Relaxed structures from a DFT study of interstitial H in amorphous In-Ga-Zn oxide (In:Ga:Zn = 1:2:1)

They can include metastable forms and reference structures, such as a clean host or a free molecule. Learned potentials proposed many of the starting structures, and made any amorphous part.

A periodic cell (Ga36HIn18O99Zn18, charge -1), relaxed in HSE06:
172
Lattice="13.0226 0 0 0 13.0226 0 0 0 13.0226" pbc="T T T"
O 10.955 12.974 0.126
Zn 7.084 1.555 0.283
O 0.901 12.197 0.251
O 2.216 6.558 0.396
O 6.42 9.217 0.446
Ga 5.95 7.436 0.554
Zn 9.009 6.864 0.742
O 10.884 2.91 0.901
Ga 10.792 9.148 0.941
O 4.062 11.193 0.88
O 7.301 3.602 0.991
O 6.033 -0.001 1.08
O 1.512 9.277 1.248
Zn 2.186 11.055 1.189
O 11.878 7.655 1.446
O 8.641 1.266 1.527
In 12.308 12.203 1.552
O 4.507 2.457 1.711
O 9.924 5.388 1.67
O 9.211 8.563 1.708
O 11.649 10.367 1.948
In 5.924 10.828 1.853
In 9.115 3.244 2.118
In 5.47 4.47 2.087
In 1.68 5.624 2.129
O 5.546 6.651 2.172
Zn 12.434 2.95 2.33
O 8.028 11.345 2.291
Ga 11.504 6.107 2.354
O 12.833 4.846 2.463
Zn 0.173 8.696 2.486
O 1.363 2.279 2.643
Zn 5.084 0.694 2.689
Ga 8.275 0.073 2.82
O 3.272 4.58 2.782
O 12.214 0.873 2.908
Ga 3.113 2.754 2.965
Ga 8.449 9.645 2.997
O 0.963 11.911 3.01
O 6.684 9.186 3.181
O 1.151 7.062 3.459
Ga 1.032 0.71 3.55
O 10.728 3.079 3.61
Ga 5.564 7.827 3.69
O 5.235 11.787 3.666
O 6.874 0.885 3.791
O 4.007 8.797 3.807
O 3.535 1.183 3.859
O 8.139 3.954 3.863
O 5.31 3.706 4.025
O 9.664 0.079 4.072
Ga 10.977 1.357 4.246
O 11.18 6.42 4.212
O 12.651 9.162 4.277
O 9.563 9.747 4.437
Zn 3.919 10.64 4.544
Ga 0.277 10.853 4.466
In 9.749 4.881 4.758
In 2.273 8.196 4.803
Zn 10.952 8.449 4.796
In 6.865 2.731 5.042
Zn 0.075 5.988 4.989
O 5.917 6.56 4.952
O 1.945 10.307 5.036
Ga 6.225 12.57 5.048
Ga 4.912 5.051 5.236
O 1.207 0.711 5.357
In 9.803 11.545 5.443
O 0.656 4.174 5.498
O 12.082 11.75 5.498
O 7.633 11.695 5.789
In 3.265 0.729 5.923
O 11.638 1.365 5.933
O 3.308 5.546 5.882
O 8.879 6.277 6.103
H 5.969 8.926 6.121
O 3.925 11.819 6.143
O 5.713 0.951 6.195
O 1.075 7.187 6.165
Zn 12.244 3.193 6.321
O 10.402 3.826 6.344
Ga 2.22 4.135 6.415
Ga 12.866 0.065 6.619
O 8.101 2.098 6.581
O 6.027 4.301 6.559
Zn 7.021 6.178 6.598
O 3.366 8.664 6.647
O 3.298 2.668 6.68
O 10.799 8.552 6.881
In 2.433 10.603 7.152
O 11.818 6.163 7.259
Ga 10.134 6.784 7.318
Zn 12.783 8.055 7.351
Ga 5.128 8.616 7.466
Zn 7.14 10.913 7.522
O 10.152 11.518 7.506
Ga 7.019 0.987 7.614
Ga 9.47 2.911 7.553
O 1.393 12.489 7.582
Zn 4.888 3.184 7.747
In 2.518 6.972 7.73
O 0.723 9.634 7.946
O 2.03 4.902 8.132
O 6.424 7.24 8.104
O 8.332 9.473 8.108
Ga 10.126 9.782 8.12
O 12.403 3.326 8.226
O 5.433 10.311 8.22
O 12.156 0.321 8.455
O 7.439 12.544 8.567
O 9.466 1.475 8.729
Ga 10.372 12.918 8.743
O 6.148 2.05 8.813
In 12.905 5.24 8.822
O 3.999 7.822 8.904
O 9.189 4.041 8.996
O 9.231 6.875 8.996
O 0.82 7.155 9.024
Ga 7.741 8.018 9.025
O 2.791 11.001 9.277
Ga 1.23 12.148 9.393
O 4.096 3.392 9.605
In 12.727 2.016 9.71
Ga 4.551 10.848 9.723
O 10.819 9.314 9.757
Ga 2.619 4.398 9.859
In 0.993 9.054 9.95
Ga 9.724 5.419 10.07
O 11.494 5.841 10.248
O 1.161 0.664 10.447
Ga 5.592 2.716 10.418
O 0.936 3.807 10.359
O 10.207 12.129 10.371
Zn 6.991 12.729 10.402
In 8.946 2.612 10.549
O 0.344 10.97 10.482
O 5.068 12.357 10.633
O 3.141 5.921 10.704
Ga 4.031 7.867 10.723
O 7.941 8.591 10.809
O 5.175 9.462 10.81
O 7.012 3.752 10.894
Zn 11.575 10.893 10.853
O 11.029 2.199 10.998
Ga 9.75 8.79 11.156
O 2.547 8.788 11.335
O 8.107 0.984 11.602
O 9.257 4.595 11.68
Ga 6.724 9.702 11.727
Ga 12.013 6.74 11.794
O 0.041 8.198 11.783
O 7.474 11.351 11.787
O 5.353 1.866 12.038
O 10.275 7.391 12.221
In 9.269 12.233 12.224
Ga 1.323 0.646 12.305
Zn 0.724 3.891 12.302
O 4.69 7.157 12.305
O 10.299 10.129 12.379
Ga 7.037 4.649 12.474
Ga 3.562 5.609 12.467
In 4.614 12.727 12.588
Ga 11.395 1.666 12.699
O 2.626 3.933 12.737
O 3.021 1.015 12.796
O 0.186 2.015 12.778
O 12.472 5.269 12.769
Ga 1.623 8.213 12.816
Zn 10.704 4.558 12.925
Ga 3.931 2.669 12.985
O 5.095 4.575 12.991
O 7.357 6.393 12.961

A periodic cell (Ga36HIn18O99Zn18, charge +1), relaxed in r2SCAN:
172
Lattice="13.0226 0 0 0 13.0226 0 0 0 13.0226" pbc="T T T"
Ga 3.923 2.658 -0.001
Ga 1.476 8.222 0.081
O 11.01 12.96 0.098
Zn 7.097 1.575 0.277
O 0.924 12.128 0.268
Ga 11.227 8.876 0.53
O 6.543 9.167 0.493
O 2.125 6.565 0.567
Zn 9.065 6.877 0.554
Ga 6.027 7.393 0.582
O 10.914 2.966 0.814
O 4.134 11.116 0.804
O 7.323 3.61 0.953
O 6.092 12.997 1.081
Zn 2.279 11.02 1.162
O 9.498 8.553 1.377
O 8.654 1.31 1.529
O 1.419 9.353 1.505
O 9.934 5.421 1.571
In 12.32 12.141 1.571
O 4.568 2.413 1.73
O 12.112 7.635 1.666
O 11.276 10.397 1.829
In 6.082 10.827 1.778
O 8.237 11.405 2.034
In 9.161 3.304 2.05
In 5.555 4.406 2.086
O 5.777 6.593 2.222
Zn 12.43 2.881 2.267
In 1.623 5.503 2.254
O 12.763 4.767 2.403
Ga 11.485 6.074 2.355
Ga 9.475 10.056 2.407
Zn 5.07 0.618 2.667
O 1.385 2.277 2.652
Ga 8.245 0.102 2.793
O 3.333 4.562 2.757
O 12.225 0.852 2.893
Zn 0.377 8.489 2.87
Ga 3.154 2.738 2.969
O 0.951 11.875 3.075
O 6.825 9.187 3.267
O 5.192 11.649 3.544
Ga 1.051 0.71 3.569
O 10.718 3.064 3.587
O 1.211 6.912 3.697
Ga 5.681 7.765 3.669
O 6.807 0.747 3.811
O 8.107 3.938 3.826
O 4.078 8.654 3.812
O 3.536 1.139 3.853
O 9.648 0.044 4.046
O 5.322 3.692 4.053
H 7.189 9.616 4.058
Ga 10.958 1.339 4.214
O 11.116 6.415 4.214
O 9.595 9.827 4.239
Zn 3.784 10.56 4.332
O 12.576 9.144 4.526
Ga 0.378 10.83 4.552
Zn 10.755 8.36 4.657
In 9.715 4.836 4.777
In 6.857 2.622 4.972
In 2.684 7.67 4.997
O 5.923 6.652 5.088
O 2.011 10.161 5.127
Ga 5.962 12.427 5.12
Ga 4.964 5.062 5.237
Zn 12.928 6.02 5.274
O 1.232 0.735 5.388
In 9.696 11.534 5.435
O 0.64 4.227 5.543
O 12.163 11.641 5.63
O 3.293 5.62 5.659
O 7.466 11.52 5.712
In 3.298 0.829 5.944
O 11.624 1.294 5.902
O 4.103 11.849 5.975
O 8.908 6.3 6.133
O 5.633 0.99 6.174
Zn 12.267 3.106 6.253
O 10.418 3.767 6.345
O 1.078 7.26 6.304
Ga 2.209 4.313 6.451
Ga 12.898 0.043 6.628
O 8.056 2.051 6.555
O 6.027 4.363 6.61
Zn 12.833 8.716 6.61
O 3.279 2.822 6.689
Zn 7.078 6.089 6.653
O 3.586 8.593 6.735
O 10.831 8.598 6.79
O 11.862 6.083 7.144
In 2.663 10.596 7.142
Ga 10.229 6.805 7.305
Ga 9.412 2.89 7.523
Zn 7.141 10.91 7.537
O 10.088 11.553 7.474
O 1.482 12.4 7.541
Ga 6.923 1.008 7.611
Zn 4.864 3.281 7.776
Ga 4.955 8.425 7.934
O 8.351 9.444 7.977
O 12.552 3.197 8.139
In 2.039 7.344 8.141
O 6.395 7.293 8.096
O 1.026 9.312 8.056
Ga 10.144 9.807 8.065
O 2.001 5.175 8.174
O 5.454 10.178 8.236
O 12.212 0.273 8.457
O 7.333 12.539 8.537
O 9.44 1.466 8.7
Ga 10.398 12.951 8.718
O 6.052 2.059 8.805
In 12.827 5.136 8.758
O 9.04 4.021 8.944
O 9.243 6.892 8.955
Ga 7.783 8.05 8.99
O 3.734 7.885 9.205
O 2.877 11.008 9.275
Ga 1.353 12.186 9.373
O 4.084 3.53 9.615
In 12.805 1.997 9.733
O 10.915 9.348 9.658
O 0.492 7.066 9.826
Ga 4.62 10.835 9.78
Ga 2.612 4.543 9.897
Ga 9.592 5.379 10.031
O 11.377 5.595 10.155
In 0.783 9.133 10.215
O 0.961 3.825 10.341
O 10.079 12.168 10.329
Ga 5.535 2.734 10.424
O 0.297 11.089 10.402
Zn 7.056 12.735 10.412
O 1.281 0.666 10.455
In 8.935 2.58 10.536
O 5.118 12.372 10.607
O 7.992 8.64 10.752
Zn 11.527 11.063 10.805
O 11.041 2.178 10.941
O 6.994 3.724 10.866
O 3.098 5.986 10.896
O 5.163 9.425 10.892
Ga 3.865 7.937 11.034
Ga 9.826 8.816 11.064
Ga 12.248 6.724 11.394
O 8.106 0.964 11.625
O 2.363 8.86 11.598
O 9.21 4.587 11.689
Ga 6.765 9.666 11.757
O 7.452 11.34 11.82
O 5.329 1.859 12.04
O 10.44 7.396 12.069
O 12.811 8.422 12.189
O 10.406 10.165 12.24
Ga 1.346 0.61 12.336
Zn 0.736 3.9 12.3
In 9.264 12.197 12.306
Ga 7.079 4.645 12.426
O 12.553 5.367 12.612
O 4.552 7.242 12.585
In 4.65 12.726 12.577
Ga 11.399 1.665 12.657
O 0.203 1.998 12.733
Ga 3.506 5.611 12.651
Zn 10.799 4.642 12.806
O 7.381 6.426 12.807
O 3.028 0.981 12.889
O 2.599 3.92 12.861
O 5.101 4.595 13.009

A periodic cell (Ga36HIn18O99Zn18, charge +1), relaxed in HSE06:
172
Lattice="13.0226 0 0 0 13.0226 0 0 0 13.0226" pbc="T T T"
Ga 1.485 8.205 0.074
O 10.992 12.971 0.1
Zn 7.114 1.57 0.276
O 0.91 12.137 0.272
Ga 11.203 8.873 0.528
O 6.518 9.18 0.489
O 2.14 6.556 0.575
Zn 9.067 6.874 0.572
Ga 6.024 7.398 0.584
O 10.907 2.964 0.816
O 4.132 11.136 0.81
O 7.322 3.62 0.968
Zn 2.27 11.008 1.134
O 6.09 12.998 1.071
O 9.475 8.569 1.371
O 1.431 9.336 1.492
O 8.642 1.327 1.56
O 9.949 5.42 1.576
In 12.303 12.133 1.557
O 4.545 2.413 1.712
O 12.09 7.646 1.671
O 11.25 10.407 1.81
In 6.072 10.835 1.784
In 9.164 3.308 2.061
In 5.527 4.403 2.075
O 8.207 11.403 2.094
O 5.752 6.595 2.217
Zn 12.42 2.894 2.282
In 1.641 5.523 2.273
O 12.787 4.783 2.38
Ga 11.496 6.073 2.362
Ga 9.462 10.062 2.408
Zn 5.087 0.633 2.668
O 1.362 2.232 2.661
Ga 8.241 0.108 2.808
O 3.314 4.527 2.76
O 12.195 0.822 2.887
Ga 3.123 2.709 2.944
Zn 0.381 8.484 2.861
O 0.916 11.86 3.072
O 6.798 9.183 3.265
O 5.191 11.649 3.547
Ga 0.99 0.681 3.576
O 10.739 3.057 3.58
O 1.229 6.923 3.701
Ga 5.668 7.759 3.666
O 6.805 0.752 3.823
O 8.153 3.917 3.85
O 4.07 8.642 3.835
O 3.586 1.174 3.865
O 5.375 3.731 4.04
H 7.165 9.61 4.049
O 9.626 0.058 4.082
Ga 10.952 1.336 4.218
O 11.118 6.405 4.216
O 9.598 9.831 4.238
Zn 3.793 10.55 4.351
O 12.586 9.143 4.521
Ga 0.383 10.829 4.561
Zn 10.769 8.372 4.666
In 9.729 4.839 4.794
In 6.867 2.626 4.963
In 2.685 7.667 5.016
O 5.928 6.659 5.086
O 2.012 10.169 5.143
Ga 5.945 12.431 5.12
Ga 4.976 5.07 5.237
Zn 12.929 6.018 5.298
O 1.26 0.69 5.377
In 9.624 11.527 5.431
O 0.645 4.228 5.56
O 3.299 5.615 5.645
O 7.437 11.51 5.716
O 12.188 11.619 5.658
In 3.308 0.843 5.923
O 11.678 1.292 5.874
O 4.099 11.863 5.978
O 8.918 6.287 6.145
O 5.63 0.991 6.172
Zn 12.266 3.106 6.276
O 10.404 3.732 6.333
O 1.08 7.268 6.312
Ga 2.217 4.317 6.45
Ga 12.914 0.026 6.626
O 8.026 2.071 6.571
O 6.016 4.376 6.616
Zn 12.847 8.738 6.616
O 3.269 2.818 6.697
Zn 7.075 6.102 6.655
O 3.584 8.601 6.743
O 10.837 8.592 6.798
In 2.662 10.607 7.145
O 11.854 6.067 7.15
Ga 10.233 6.808 7.313
O 10.072 11.553 7.449
Ga 9.391 2.895 7.529
Ga 6.896 1.018 7.614
Zn 7.128 10.916 7.552
O 1.481 12.391 7.556
Zn 4.856 3.291 7.78
Ga 4.95 8.428 7.941
O 8.344 9.446 7.979
In 2.039 7.346 8.143
O 6.394 7.309 8.098
O 1.046 9.31 8.067
Ga 10.132 9.81 8.05
O 12.535 3.212 8.162
O 2.003 5.183 8.169
O 5.445 10.178 8.244
O 12.208 0.287 8.438
O 7.319 12.554 8.534
O 9.446 1.471 8.699
Ga 10.402 12.958 8.686
O 6.03 2.058 8.814
In 12.832 5.141 8.762
O 9.045 4.018 8.954
O 9.232 6.885 8.95
Ga 7.785 8.051 8.992
O 3.732 7.875 9.203
O 2.891 11.019 9.272
Ga 1.362 12.179 9.378
O 4.099 3.563 9.623
O 10.884 9.342 9.643
In 12.796 1.992 9.725
O 0.511 7.071 9.814
Ga 4.621 10.829 9.789
Ga 2.613 4.553 9.892
Ga 9.601 5.38 10.029
O 11.377 5.644 10.13
In 0.824 9.122 10.22
O 0.971 3.82 10.323
O 10.118 12.166 10.294
Ga 5.543 2.758 10.425
O 0.313 11.064 10.39
Zn 7.049 12.739 10.414
O 1.251 0.656 10.455
In 8.953 2.586 10.54
O 5.127 12.347 10.64
O 7.993 8.633 10.753
Zn 11.537 11.022 10.765
O 11.048 2.172 10.944
O 7.008 3.723 10.887
O 3.095 5.99 10.896
O 5.176 9.416 10.886
Ga 3.876 7.93 11.029
Ga 9.821 8.812 11.064
Ga 12.254 6.73 11.391
O 8.126 0.968 11.616
O 2.381 8.853 11.603
O 9.23 4.589 11.678
Ga 6.772 9.671 11.757
O 7.496 11.328 11.796
O 5.325 1.867 12.029
O 10.45 7.415 12.086
O 12.831 8.406 12.177
O 10.419 10.162 12.222
In 9.299 12.2 12.235
Ga 1.335 0.61 12.333
Zn 0.746 3.896 12.28
Ga 7.068 4.648 12.444
O 12.555 5.359 12.581
Ga 3.511 5.607 12.642
O 4.565 7.23 12.572
In 4.646 12.733 12.586
Ga 11.402 1.67 12.662
O 0.201 1.998 12.729
O 2.614 3.916 12.831
Zn 10.805 4.642 12.815
O 7.381 6.424 12.828
O 3.024 0.974 12.856
Ga 3.917 2.646 13.004
O 5.106 4.603 13.013

A periodic cell (Ga36HIn18O99Zn18, charge +1), relaxed in r2SCAN:
172
Lattice="13.0226 0 0 0 13.0226 0 0 0 13.0226" pbc="T T T"
O 11.011 12.933 0.115
O 0.893 12.142 0.239
Zn 7.052 1.567 0.312
O 2.083 6.525 0.411
O 6.489 9.19 0.448
Ga 5.966 7.422 0.564
Zn 9.02 6.88 0.673
O 4.062 11.118 0.746
O 10.918 2.856 0.928
O 7.295 3.583 0.981
O 6.013 13.009 1.037
Ga 10.896 9.196 1.061
Zn 2.213 11.012 1.155
O 1.45 9.281 1.389
O 8.612 1.243 1.565
O 11.902 7.666 1.573
In 12.347 12.199 1.611
O 4.522 2.429 1.684
O 9.883 5.39 1.657
O 9.267 8.549 1.692
In 5.925 10.824 1.777
In 5.481 4.441 2.041
In 9.111 3.238 2.134
In 1.562 5.586 2.158
O 5.681 6.599 2.192
O 11.666 10.393 2.165
O 8.052 11.345 2.194
Zn 12.415 2.921 2.371
Ga 11.425 6.103 2.414
O 12.726 4.823 2.521
Zn 5 0.627 2.63
O 1.334 2.311 2.613
O 3.259 4.6 2.644
Zn 0.239 8.596 2.723
Ga 8.192 0.049 2.858
Ga 3.102 2.786 2.896
Ga 8.453 9.662 2.933
O 12.26 0.846 2.952
O 1.058 11.903 3.066
O 6.699 9.218 3.181
O 5.104 11.717 3.544
Ga 1.141 0.73 3.578
O 1.127 7.008 3.572
Ga 5.651 7.805 3.639
O 10.715 3.049 3.652
O 6.718 0.767 3.785
O 3.422 1.164 3.794
O 4.038 8.685 3.752
O 8.097 3.936 3.883
O 5.244 3.716 3.997
O 9.636 0.03 4.065
Ga 10.962 1.296 4.236
O 11.08 6.42 4.266
Zn 3.742 10.585 4.294
O 12.572 9.123 4.543
O 9.481 9.739 4.452
Ga 0.341 10.832 4.477
Zn 10.763 8.373 4.724
In 6.766 2.633 4.935
In 9.703 4.809 4.879
In 2.59 7.746 4.885
O 5.939 6.674 5.052
O 1.983 10.151 5.08
Ga 5.945 12.452 5.125
Ga 4.959 5.106 5.186
Zn 12.901 6.003 5.22
O 1.239 0.754 5.41
In 9.706 11.54 5.476
O 0.608 4.199 5.56
O 3.269 5.649 5.559
O 12.142 11.652 5.578
O 7.481 11.647 5.762
In 3.303 0.844 5.912
O 11.669 1.283 5.916
O 4.087 11.885 5.971
O 5.651 1.032 6.223
O 8.143 1.75 6.245
Zn 12.24 3.099 6.189
O 8.935 6.277 6.205
O 1.047 7.215 6.236
H 8.976 2.28 6.334
O 10.179 3.426 6.307
Ga 2.242 4.31 6.359
O 6.053 4.339 6.518
Ga 12.893 0.014 6.634
O 3.321 2.831 6.601
Zn 7.084 6.1 6.621
Zn 12.894 8.755 6.568
O 3.613 8.588 6.654
O 10.912 8.562 6.918
O 11.733 5.832 7.106
In 2.657 10.613 7.092
Ga 10.243 6.806 7.391
Zn 7.21 10.945 7.546
O 10.159 11.568 7.528
O 1.415 12.365 7.545
Ga 7.079 1.022 7.598
Zn 4.922 3.213 7.694
Ga 5.028 8.46 7.829
In 2.181 7.32 7.99
O 6.483 7.348 8.035
O 1.082 9.364 7.95
O 8.418 9.492 8.023
Ga 10.27 3.156 8.08
O 2.038 5.082 8.074
Ga 10.214 9.823 8.15
O 5.5 10.215 8.163
O 12.136 3.243 8.258
O 12.171 0.349 8.483
O 7.48 12.575 8.568
O 9.45 1.579 8.68
O 6.255 2.157 8.758
In 12.886 5.226 8.771
Ga 10.356 12.991 8.78
Ga 7.832 8.087 9.009
O 9.308 6.954 9.051
O 3.869 7.824 9.1
O 9.276 4.204 9.159
O 2.928 11.035 9.203
O 0.702 7.042 9.436
Ga 1.361 12.107 9.372
O 4.094 3.419 9.516
Ga 4.654 10.847 9.711
In 12.799 1.966 9.811
Ga 2.655 4.49 9.789
O 10.936 9.386 9.79
In 0.702 9.006 10.078
O 0.957 3.791 10.216
Ga 9.7 5.584 10.326
O 11.517 5.704 10.264
O 1.307 0.614 10.413
Ga 5.578 2.752 10.369
O 0.309 10.996 10.385
O 10.133 12.181 10.413
Zn 7.066 12.769 10.418
O 5.143 12.387 10.55
In 8.865 2.665 10.588
O 3.147 5.93 10.773
O 8.02 8.689 10.775
O 5.192 9.447 10.824
O 6.984 3.804 10.857
Ga 3.901 7.942 10.922
Zn 11.569 11.064 10.936
O 10.983 2.189 10.965
Ga 9.85 8.805 11.181
O 2.384 8.852 11.429
O 8.09 1.008 11.646
Ga 12.075 6.666 11.741
Ga 6.764 9.699 11.737
O 9.193 4.564 11.838
O 7.456 11.377 11.826
O 5.333 1.864 11.971
O 10.2 7.189 11.998
O 12.891 8.26 11.976
Zn 0.742 3.885 12.211
Ga 1.356 0.585 12.29
In 9.228 12.261 12.348
O 0.183 1.982 12.55
Ga 7.081 4.657 12.466
Ga 3.506 5.594 12.542
O 4.54 7.234 12.494
O 10.393 10.093 12.45
In 4.627 12.713 12.513
Ga 11.384 1.647 12.667
O 2.606 3.892 12.703
O 3.026 0.978 12.85
O 12.505 5.224 12.778
O 7.356 6.435 12.871
Ga 1.519 8.223 12.94
Ga 3.929 2.651 12.951
Zn 10.736 4.529 12.988
O 5.091 4.587 12.963

A periodic cell (Ga36HIn18O99Zn18, charge +1), relaxed in HSE06:
172
Lattice="13.0226 0 0 0 13.0226 0 0 0 13.0226" pbc="T T T"
O 10.991 12.944 0.129
O 0.885 12.152 0.246
Zn 7.07 1.567 0.317
O 2.107 6.516 0.428
O 6.463 9.201 0.442
Ga 5.963 7.426 0.562
Zn 9.024 6.876 0.687
O 4.069 11.139 0.76
O 10.906 2.859 0.927
O 7.295 3.593 0.988
O 6.017 13.013 1.032
Ga 10.882 9.192 1.058
Zn 2.21 10.995 1.118
O 1.453 9.269 1.371
O 8.604 1.268 1.601
O 11.885 7.669 1.584
In 12.336 12.189 1.601
O 4.504 2.429 1.664
O 9.896 5.389 1.664
O 9.253 8.563 1.692
In 5.923 10.83 1.788
In 5.455 4.44 2.024
In 9.113 3.248 2.143
O 11.66 10.391 2.144
In 1.586 5.605 2.181
O 5.65 6.602 2.183
O 8.029 11.352 2.233
Zn 12.409 2.932 2.372
Ga 11.436 6.098 2.421
O 12.751 4.835 2.49
Zn 5.02 0.638 2.635
O 1.318 2.271 2.628
O 3.243 4.566 2.648
Zn 0.236 8.599 2.713
Ga 8.194 0.056 2.872
O 12.23 0.824 2.944
Ga 3.079 2.755 2.873
Ga 8.442 9.664 2.94
O 1.025 11.896 3.074
O 6.692 9.208 3.167
Ga 1.073 0.707 3.589
O 10.729 3.05 3.649
O 1.148 7.027 3.571
Ga 5.644 7.803 3.632
O 5.114 11.717 3.554
O 6.725 0.775 3.798
O 3.478 1.193 3.804
O 4.038 8.684 3.776
O 8.133 3.923 3.902
O 5.293 3.752 3.979
O 9.621 0.041 4.098
Ga 10.955 1.299 4.238
O 11.084 6.407 4.269
Zn 3.756 10.584 4.322
O 12.576 9.127 4.544
O 9.475 9.742 4.454
Ga 0.341 10.834 4.494
Zn 10.77 8.384 4.73
In 6.772 2.644 4.926
In 9.714 4.806 4.894
In 2.591 7.758 4.895
O 5.945 6.681 5.043
O 1.982 10.159 5.096
Ga 5.947 12.46 5.123
Ga 4.969 5.115 5.177
Zn 12.902 6.007 5.243
O 1.262 0.72 5.405
O 3.277 5.648 5.547
In 9.674 11.537 5.478
O 0.617 4.207 5.568
O 12.143 11.649 5.591
O 7.47 11.646 5.769
In 3.317 0.857 5.886
O 11.712 1.293 5.889
O 4.079 11.897 5.978
O 5.648 1.032 6.216
Zn 12.248 3.108 6.202
O 8.943 6.264 6.211
O 1.055 7.225 6.235
O 8.115 1.787 6.27
H 8.953 2.299 6.349
O 10.184 3.418 6.308
Ga 2.252 4.316 6.356
O 6.043 4.347 6.513
Ga 12.899 0.008 6.63
O 3.311 2.826 6.607
Zn 7.082 6.11 6.616
Zn 12.901 8.762 6.581
O 3.61 8.592 6.664
O 10.91 8.558 6.925
O 11.735 5.837 7.119
In 2.651 10.624 7.098
Ga 10.243 6.804 7.395
O 10.143 11.561 7.518
Ga 7.045 1.028 7.596
Zn 7.199 10.949 7.558
O 1.398 12.349 7.556
Zn 4.912 3.228 7.696
Ga 5.022 8.464 7.835
In 2.188 7.319 7.982
O 6.478 7.357 8.034
O 1.103 9.358 7.959
O 8.404 9.488 8.03
Ga 10.271 3.143 8.077
O 2.04 5.087 8.068
Ga 10.194 9.818 8.144
O 5.489 10.215 8.171
O 12.131 3.254 8.266
O 12.167 0.366 8.461
O 7.456 12.588 8.566
O 9.466 1.573 8.691
O 6.229 2.155 8.76
In 12.888 5.232 8.774
Ga 10.368 12.988 8.764
O 9.291 6.938 9.044
Ga 7.827 8.08 9.013
O 3.868 7.81 9.096
O 9.279 4.183 9.159
O 2.934 11.053 9.201
O 0.712 7.044 9.414
Ga 1.355 12.1 9.376
O 4.104 3.454 9.523
Ga 4.65 10.844 9.719
In 12.788 1.966 9.798
Ga 2.65 4.499 9.784
O 10.894 9.377 9.784
In 0.753 8.991 10.081
O 0.955 3.785 10.199
O 11.51 5.74 10.24
Ga 9.702 5.567 10.305
O 1.262 0.603 10.418
Ga 5.581 2.771 10.368
O 0.318 10.966 10.37
O 10.179 12.182 10.395
Zn 7.059 12.77 10.422
In 8.881 2.663 10.595
O 5.147 12.36 10.586
O 3.13 5.935 10.774
O 8.008 8.67 10.779
O 5.199 9.44 10.816
O 7 3.794 10.872
Ga 3.914 7.932 10.915
Zn 11.575 11.008 10.916
O 10.996 2.187 10.973
Ga 9.832 8.796 11.184
O 2.405 8.842 11.436
O 8.11 1.007 11.644
Ga 12.063 6.671 11.735
Ga 6.764 9.701 11.735
O 9.204 4.571 11.822
O 7.502 11.358 11.799
O 5.33 1.87 11.958
O 10.21 7.204 12.021
O 12.921 8.238 11.956
Zn 0.746 3.88 12.197
Ga 1.345 0.59 12.292
In 9.259 12.261 12.29
O 10.398 10.082 12.441
Ga 7.079 4.658 12.474
Ga 3.51 5.589 12.531
O 4.559 7.217 12.473
In 4.625 12.721 12.528
O 0.184 1.984 12.576
Ga 11.388 1.65 12.677
O 2.617 3.887 12.673
O 12.499 5.221 12.743
O 3.024 0.975 12.813
Ga 3.927 2.644 12.932
O 7.356 6.431 12.894
Ga 1.53 8.2 12.935
Zn 10.736 4.533 12.992
O 5.094 4.589 12.96
